Relaxed structures from a DFT study of a free-standing 1.39 nm thick (110) film of Cu (Fm-3m); 11 atomic layers

They can include metastable forms, forms that only their symmetry keeps from distorting, and reference structures, such as a clean host or a free molecule. Many lattices were held, and may come from another functional.

A film (11 Cu atoms), relaxed in PBEsol:
11
Lattice="2.5284 0 0 0 3.5756 0 0 0 27.6" pbc="T T F"
Cu 0 0 7.594
Cu 1.264 1.788 8.73
Cu 0 0 10.034
Cu 1.264 1.788 11.277
Cu 0 0 12.542
Cu 1.264 1.788 13.8
Cu 0 0 15.058
Cu 1.264 1.788 16.323
Cu 0 0 17.566
Cu 1.264 1.788 18.87
Cu 0 0 20.006

A film (11 Cu atoms), relaxed in r2SCAN:
11
Lattice="2.5284 0 0 0 3.5756 0 0 0 27.6" pbc="T T F"
Cu 0 0 7.556
Cu 1.264 1.788 8.697
Cu 0 0 10.008
Cu 1.264 1.788 11.264
Cu 0 0 12.532
Cu 1.264 1.788 13.8
Cu 0 0 15.068
Cu 1.264 1.788 16.336
Cu 0 0 17.592
Cu 1.264 1.788 18.903
Cu 0 0 20.044
